Relaxed surfaces of Mn2As2O7 (C2)

Miller indices refer to the conventional cell with roughly a = 6.7 Å, b = 8.8 Å, c = 4.8 Å, beta = 102.8°. A slab's termination, or an adsorbate's site, needn't be the most stable one. Unless it was free, the lattice is the bulk crystal's, which may come from another functional.

A (001) slab with O added as an adsorbate (8 As, 8 Mn and 29 O atoms, net moment 2 μB), relaxed in r2SCAN with the first 28 atoms held:
45
Lattice="6.7594 0 0 0 8.7461 0 0 0 23.6614" pbc="T T F"
O 5.822 1.421 6.715
O 5.767 7.345 6.721
Mn 0.838 2.145 6.965
O 2.649 2.921 7.032
O 2.489 5.744 7.035
O 0.048 4.199 7.196
Mn 0.713 6.561 7.222
O 3.58 0.057 7.256
As 5.313 0.02 7.457
As 2.793 4.346 7.884
O 1.128 8.709 7.897
O 4.381 4.539 8.549
As 6.079 4.329 8.693
As 2.6 8.731 8.698
O 5.398 0.023 9.16
O 1.955 4.289 9.357
O 6.486 5.842 9.362
O 2.916 7.328 9.572
O 2.82 1.353 9.654
O 6.301 2.974 9.662
Mn 5.028 7.07 10.418
Mn 4.909 1.61 10.51
Mn 1.576 2.697 10.743
Mn 1.694 5.983 10.651
O 3.783 5.726 11.508
O 0.303 7.347 11.499
O 3.688 2.955 11.59
O 0.118 1.469 11.799
O 4.628 8.68 11.791
O 1.116 4.395 11.947
As 3.993 4.364 12.476
As 0.522 8.697 12.461
O 2.207 0.077 12.751
O 5.432 4.218 13.297
As 3.851 8.699 13.289
As 1.196 4.478 13.638
O 2.927 4.505 13.86
O 6.537 8.591 13.982
Mn 5.819 2.292 14.071
O 4.125 7.269 14.119
O 4.11 1.345 14.159
O 0.728 6.009 14.188
O 0.758 3.144 14.524
Mn 5.933 6.855 14.708
O 5.5 6.495 16.189

A (001) slab (8 As, 8 Mn and 28 O atoms), relaxed in r2SCAN with the first 28 atoms held:
44
Lattice="6.7594 0 0 0 8.7461 0 0 0 23.6614" pbc="T T F"
O 5.822 1.421 6.715
O 5.767 7.345 6.721
Mn 0.838 2.145 6.965
O 2.649 2.921 7.032
O 2.489 5.744 7.035
O 0.048 4.199 7.196
Mn 0.713 6.561 7.222
O 3.58 0.057 7.256
As 5.313 0.02 7.457
As 2.793 4.346 7.884
O 1.128 8.709 7.897
O 4.381 4.539 8.549
As 6.079 4.329 8.693
As 2.6 8.731 8.698
O 5.398 0.023 9.16
O 1.955 4.289 9.357
O 6.486 5.842 9.362
O 2.916 7.328 9.572
O 2.82 1.353 9.654
O 6.301 2.974 9.662
Mn 5.028 7.07 10.418
Mn 4.909 1.61 10.51
Mn 1.576 2.697 10.743
Mn 1.694 5.983 10.651
O 3.783 5.726 11.508
O 0.303 7.347 11.499
O 3.688 2.955 11.59
O 0.118 1.469 11.799
O 4.648 8.662 11.804
O 1.207 4.396 12.002
As 4.004 4.358 12.463
As 0.525 8.702 12.468
O 2.222 0.169 12.614
O 5.476 4.336 13.264
As 3.811 8.719 13.277
As 1.291 4.393 13.705
Mn 5.891 2.189 13.94
O 3.025 4.43 13.906
O 6.555 8.572 13.965
O 4.116 1.371 14.125
O 3.955 7.294 14.129
Mn 5.765 6.518 14.196
O 0.837 2.972 14.441
O 0.781 5.794 14.447

A (001) slab (8 As, 8 Mn and 28 O atoms), relaxed in HSE06+D4 with the first 28 atoms held:
44
Lattice="6.7594 0 0 0 8.7461 0 0 0 23.6614" pbc="T T F"
O 5.822 1.421 6.715
O 5.767 7.345 6.721
Mn 0.838 2.145 6.965
O 2.649 2.921 7.032
O 2.489 5.744 7.035
O 0.048 4.199 7.196
Mn 0.713 6.561 7.222
O 3.58 0.057 7.256
As 5.313 0.02 7.457
As 2.793 4.346 7.884
O 1.128 8.709 7.897
O 4.381 4.539 8.549
As 6.079 4.329 8.693
As 2.6 8.731 8.698
O 5.398 0.023 9.16
O 1.955 4.289 9.357
O 6.486 5.842 9.362
O 2.916 7.328 9.572
O 2.82 1.353 9.654
O 6.301 2.974 9.662
Mn 5.028 7.07 10.418
Mn 4.909 1.61 10.51
Mn 1.576 2.697 10.743
Mn 1.694 5.983 10.651
O 3.783 5.726 11.508
O 0.303 7.347 11.499
O 3.688 2.955 11.59
O 0.118 1.469 11.799
O 4.649 8.663 11.802
O 1.212 4.395 12
As 3.999 4.357 12.447
As 0.528 8.704 12.45
O 2.218 0.163 12.591
O 5.471 4.339 13.229
As 3.799 8.72 13.256
As 1.298 4.393 13.691
Mn 5.888 2.19 13.914
O 3.026 4.429 13.88
O 6.566 8.576 13.942
O 4.107 1.363 14.102
O 3.947 7.3 14.1
Mn 5.767 6.522 14.16
O 0.841 2.979 14.42
O 0.787 5.789 14.42

A (001) slab with O added as an adsorbate (8 As, 8 Mn and 29 O atoms, net moment 2 μB), relaxed in HSE06+D4 with the first 28 atoms held:
45
Lattice="6.7594 0 0 0 8.7461 0 0 0 23.6614" pbc="T T F"
O 5.822 1.421 6.715
O 5.767 7.345 6.721
Mn 0.838 2.145 6.965
O 2.649 2.921 7.032
O 2.489 5.744 7.035
O 0.048 4.199 7.196
Mn 0.713 6.561 7.222
O 3.58 0.057 7.256
As 5.313 0.02 7.457
As 2.793 4.346 7.884
O 1.128 8.709 7.897
O 4.381 4.539 8.549
As 6.079 4.329 8.693
As 2.6 8.731 8.698
O 5.398 0.023 9.16
O 1.955 4.289 9.357
O 6.486 5.842 9.362
O 2.916 7.328 9.572
O 2.82 1.353 9.654
O 6.301 2.974 9.662
Mn 5.028 7.07 10.418
Mn 4.909 1.61 10.51
Mn 1.576 2.697 10.743
Mn 1.694 5.983 10.651
O 3.783 5.726 11.508
O 0.303 7.347 11.499
O 3.688 2.955 11.59
O 0.118 1.469 11.799
O 4.628 8.677 11.8
O 1.18 4.404 11.968
As 4.001 4.363 12.448
As 0.518 8.695 12.449
O 2.205 0.051 12.725
O 5.477 4.24 13.18
As 3.836 8.732 13.277
As 1.255 4.499 13.65
O 2.983 4.507 13.852
O 6.531 8.542 13.944
Mn 5.836 2.333 13.986
O 4.112 1.376 14.126
O 0.795 6.006 14.224
O 4.09 7.327 14.151
O 0.79 3.152 14.491
Mn 5.864 6.758 14.577
O 5.412 5.736 15.838

A (001) slab with OH added as an adsorbate (8 As, 1 H, 8 Mn and 29 O atoms, net moment 1 μB), relaxed in HSE06+D4 with the first 28 atoms held:
46
Lattice="6.7594 0 0 0 8.7461 0 0 0 23.6614" pbc="T T F"
O 5.822 1.421 6.715
O 5.767 7.345 6.721
Mn 0.838 2.145 6.965
O 2.649 2.921 7.032
O 2.489 5.744 7.035
O 0.048 4.199 7.196
Mn 0.713 6.561 7.222
O 3.58 0.057 7.256
As 5.313 0.02 7.457
As 2.793 4.346 7.884
O 1.128 8.709 7.897
O 4.381 4.539 8.549
As 6.079 4.329 8.693
As 2.6 8.731 8.698
O 5.398 0.023 9.16
O 1.955 4.289 9.357
O 6.486 5.842 9.362
O 2.916 7.328 9.572
O 2.82 1.353 9.654
O 6.301 2.974 9.662
Mn 5.028 7.07 10.418
Mn 4.909 1.61 10.51
Mn 1.576 2.697 10.743
Mn 1.694 5.983 10.651
O 3.783 5.726 11.508
O 0.303 7.347 11.499
O 3.688 2.955 11.59
O 0.118 1.469 11.799
O 4.621 8.675 11.804
O 1.201 4.409 11.977
As 4.007 4.361 12.441
As 0.52 8.699 12.449
O 2.2 0.105 12.742
O 5.495 4.244 13.151
As 3.834 8.745 13.282
As 1.268 4.494 13.66
O 3.004 4.503 13.861
O 6.531 8.522 13.939
Mn 5.834 2.364 14.028
O 4.126 1.387 14.128
O 4.078 7.343 14.165
O 0.811 5.985 14.261
O 0.82 3.126 14.476
Mn 5.859 6.749 14.53
H 4.359 5.544 15.795
O 5.319 5.614 15.783
